Relaxed structures from a DFT study of 4H-SiC (P63mc) with Te on 2.78% of the Si sites (1.3×10²¹ cm⁻³); periodic array of neutral dopants, site beside 4 C (quasi-cubic), at the undoped r2SCAN lattice

They can include metastable forms, forms that only their symmetry keeps from distorting, and reference structures, such as a clean host or a free molecule. Many lattices were held, and may come from another functional.

A doped cell (36 C, 35 Si and 1 Te atoms), relaxed in r2SCAN on the undoped crystal's lattice:
72
Lattice="9.2335 0 0 -4.6167 7.9964 0 0 0 10.0772" pbc="T T T"
Si -1.535 2.669 0.002
Si 1.552 2.658 -0.001
Si 4.628 2.653 0.008
Si -0.001 5.326 0.002
Si -1.523 7.993 0.008
Si 1.554 7.987 0.001
C 0.174 0.191 1.735
C 2.999 5.085 1.735
C 4.64 2.645 1.893
C -1.539 2.675 1.891
C 1.558 2.655 1.891
C -3.077 5.331 1.87
C -0.008 5.326 1.891
C -1.51 7.987 1.893
C 1.548 7.991 1.889
Si 0.019 1.838 2.503
Si 3.095 1.767 2.516
Si 6.171 1.766 2.525
Si -1.552 4.45 2.511
Si 1.495 4.395 2.503
Si 4.623 4.434 2.516
Si -3.067 7.107 2.516
Si 0.017 7.1 2.525
Te 3.401 6.921 2.62
C -0.008 1.78 4.405
C 3.076 1.778 4.412
C 6.152 1.782 4.42
C -1.552 4.45 4.408
C 1.533 4.448 4.405
C 4.594 4.446 4.417
C -3.092 7.125 4.417
C -0.006 7.109 4.42
C 3.023 7.139 4.672
Si 3.073 0.005 5.037
Si 1.537 2.666 5.028
Si 4.611 2.667 5.037
Si 7.688 2.674 5.037
Si -0.011 5.333 5.037
Si 6.14 5.34 5.03
Si 0.015 0.03 5.108
Si 6.095 0.035 5.103
Si 3.06 5.303 5.108
C 3.084 0 6.922
C -1.54 2.67 6.924
C 1.536 2.667 6.911
C 4.619 2.66 6.922
C -0.005 5.33 6.924
C 6.15 5.334 6.921
C 0.009 0.014 6.968
C 6.131 0.014 6.969
C 3.07 5.316 6.968
Si 1.562 0.899 7.553
Si 4.607 0.894 7.585
Si 7.682 0.9 7.565
Si 3.081 3.529 7.553
Si 0.001 3.553 7.557
Si 6.152 3.555 7.556
Si -1.542 6.222 7.556
Si 1.523 6.224 7.565
Si 4.619 6.218 7.565
C 1.581 0.897 9.419
C 7.695 0.897 9.446
C 3.092 3.513 9.419
C 6.157 3.553 9.449
C -1.537 6.219 9.449
C 1.532 6.215 9.446
C 4.628 0.882 9.469
C 0.009 3.549 9.454
C 4.613 6.222 9.455
Si 0.031 0.041 9.992
Si 3.058 5.284 9.992
Si -3.074 5.329 10.071

A doped cell (36 C, 35 Si and 1 Te atoms), relaxed in r2SCAN on the undoped crystal's lattice:
72
Lattice="9.2335 0 0 -4.6167 7.9964 0 0 0 10.0772" pbc="T T T"
Si -1.539 2.669 0
Si -3.075 5.329 0
Si -0.003 5.329 0
C 3.078 -0.001 1.876
C 0.236 0.136 1.876
C 5.92 0.136 1.876
C 1.538 2.666 1.876
C 4.617 2.666 1.876
C 7.695 2.66 1.896
C 3.078 5.058 1.876
C 0.004 5.334 1.896
C 6.151 5.334 1.896
Te 3.078 7.108 2.158
Si 0.031 1.83 2.54
Si 3.078 1.777 2.512
Si 6.125 1.83 2.54
Si -1.539 4.442 2.523
Si 1.509 4.39 2.54
Si 4.647 4.39 2.54
Si -3.017 7.108 2.54
Si -0.061 7.108 2.54
C -0.001 1.784 4.422
C 3.078 1.777 4.411
C 6.156 1.784 4.422
C -1.539 4.442 4.414
C 1.532 4.439 4.422
C 4.623 4.439 4.422
C -3.072 7.104 4.422
C -0.006 7.104 4.422
C 3.078 7.108 4.434
Si 0.006 0.003 5.036
Si 3.078 0.002 5.045
Si 6.15 0.003 5.036
Si -1.539 2.671 5.046
Si 1.541 2.664 5.045
Si 4.615 2.664 5.045
Si -3.073 5.328 5.046
Si -0.005 5.328 5.046
Si 3.078 5.324 5.036
C 0 0 6.927
C 6.155 0 6.927
C -1.539 2.668 6.927
C 1.538 2.666 6.923
C 4.618 2.666 6.923
C -3.075 5.329 6.927
C -0.003 5.329 6.927
C 3.078 5.33 6.927
C -1.539 7.995 6.923
Si 1.544 0.891 7.553
Si 4.612 0.891 7.553
Si 7.695 0.894 7.559
Si 3.078 3.548 7.553
Si 0 3.554 7.561
Si 6.156 3.554 7.561
Si -1.539 6.219 7.561
Si 1.534 6.217 7.559
Si 4.622 6.217 7.559
C 1.546 0.893 9.432
C 4.609 0.893 9.432
C 3.078 3.545 9.432
C 7.695 0.905 9.453
C -0.001 3.554 9.455
C 6.156 3.554 9.455
C -1.539 6.219 9.455
C 1.525 6.211 9.453
C 4.631 6.211 9.453
Si 0.006 0.003 10.054
Si 3.078 0.002 10.066
Si 6.15 0.003 10.054
Si 1.541 2.664 10.066
Si 4.615 2.664 10.066
Si 3.078 5.324 10.054

A doped cell (36 C, 35 Si and 1 Te atoms), relaxed in r2SCAN on the undoped crystal's lattice:
72
Lattice="9.2335 0 0 -4.6167 7.9964 0 0 0 10.0772" pbc="T T T"
Te 0 0 0.016
Si -1.555 2.709 0.006
Si 1.555 2.709 0.006
Si 4.617 2.665 0.003
Si -3.048 5.295 0.006
Si 3.048 5.295 0.006
Si -1.493 7.989 0.006
Si 1.493 7.989 0.006
C 3.074 0 1.891
C 6.159 0 1.891
C -1.537 2.662 1.891
C 1.537 2.662 1.891
C 4.617 2.665 1.888
C -3.08 5.334 1.891
C 0 5.331 1.881
C 3.08 5.334 1.891
C 0 0 2.139
Si 3.081 1.779 2.523
Si 6.152 1.779 2.523
Si -1.537 4.443 2.518
Si 1.537 4.443 2.518
Si 4.617 4.438 2.523
Si 0 7.106 2.518
Si 0 1.818 2.577
Si -3.042 7.087 2.577
Si 3.042 7.087 2.577
C 0 1.792 4.45
C 3.077 1.776 4.415
C 6.157 1.776 4.415
C -1.536 4.444 4.404
C 1.536 4.444 4.404
C 4.617 4.444 4.415
C -3.065 7.101 4.45
C 0 7.104 4.404
C 3.065 7.101 4.45
Si 0 0 5.048
Si -1.542 2.678 5.04
Si 1.542 2.678 5.04
Si 4.617 2.665 5.04
Si -3.069 5.322 5.04
Si 0 5.331 5.036
Si 3.069 5.322 5.04
Si -1.526 7.993 5.04
Si 1.526 7.993 5.04
C -1.543 2.681 6.915
C 1.543 2.681 6.915
C 4.617 2.665 6.932
C -3.066 5.32 6.915
C 0 5.331 6.924
C 3.066 5.32 6.915
C -1.524 7.992 6.915
C 1.524 7.992 6.915
C 0 0 6.967
Si 1.579 0.912 7.506
Si 7.655 0.912 7.506
Si 0 3.554 7.546
Si -1.538 6.219 7.546
Si 1.538 6.219 7.546
Si 4.617 6.173 7.506
Si 4.617 0.891 7.561
Si 3.08 3.553 7.561
Si 6.153 3.553 7.561
C 1.728 0.998 9.373
C 7.505 0.998 9.373
C 0 3.551 9.445
C 4.617 6.001 9.373
C -1.542 6.221 9.445
C 1.542 6.221 9.445
C 4.617 0.89 9.454
C 3.079 3.553 9.454
C 6.154 3.553 9.454
Si 0 5.331 10.072

A doped cell (36 C, 35 Si and 1 Te atoms), relaxed in r2SCAN on the undoped crystal's lattice:
72
Lattice="9.2335 0 0 -4.6167 7.9964 0 0 0 10.0772" pbc="T T T"
Si -1.511 2.654 0.015
Si 4.635 2.654 0.008
Si -3.056 5.298 0.004
Si -1.5 7.993 0.004
Si 1.562 7.977 0.015
Te -4.319 7.824 0.132
C 3.07 0.02 1.896
C 6.142 0.001 1.899
C 1.524 2.664 1.888
C 4.613 2.667 1.893
C 7.686 2.676 1.899
C -0.017 5.34 1.881
C 3.071 5.344 1.887
C 6.135 5.327 1.896
C 9.141 0.053 2.187
Si 3.075 1.786 2.525
Si 6.15 1.78 2.531
Si -1.556 4.45 2.521
Si 4.607 4.439 2.524
Si 1.524 4.45 2.509
Si -3.079 7.108 2.531
Si -0.015 7.118 2.521
Si -0.028 1.835 2.597
Si 3.012 7.103 2.596
C 3.072 1.783 4.416
C 6.156 1.777 4.426
C -1.542 4.443 4.412
C 1.526 4.45 4.39
C 4.608 4.443 4.416
C -3.071 7.103 4.432
C -0.002 7.11 4.412
C 0 1.805 4.466
C 3.053 7.093 4.465
Si -0.001 0 5.038
Si 3.082 -0.001 5.032
Si 1.541 2.69 5.035
Si 4.614 2.667 5.044
Si -3.076 5.327 5.032
Si -0.005 5.333 5.032
Si 3.057 5.317 5.035
Si 6.146 0 5.059
Si -1.544 2.673 5.059
C 6.165 -0.001 6.941
C -1.534 2.657 6.941
C 1.545 2.692 6.899
C 4.621 2.662 6.936
C -3.064 5.31 6.91
C 0.001 5.33 6.919
C 3.058 5.312 6.899
C -4.596 7.984 6.937
C -1.515 7.994 6.91
Si 1.58 0.92 7.483
Si -1.538 6.218 7.542
Si 4.609 6.168 7.483
Si 4.632 0.887 7.57
Si 7.715 0.876 7.559
Si 6.164 3.541 7.57
Si 0.005 3.555 7.551
Si 3.082 3.551 7.562
Si 1.54 6.213 7.551
C 1.735 1.054 9.315
C 4.571 5.965 9.315
C 0.01 3.558 9.45
C -1.541 6.22 9.432
C 1.54 6.208 9.45
C 4.664 0.878 9.461
C 7.722 0.872 9.462
C 3.097 3.542 9.461
C 6.188 3.517 9.461
Si 1.562 2.717 10.073
Si -0.01 5.336 10.07
Si 3.045 5.284 10.073
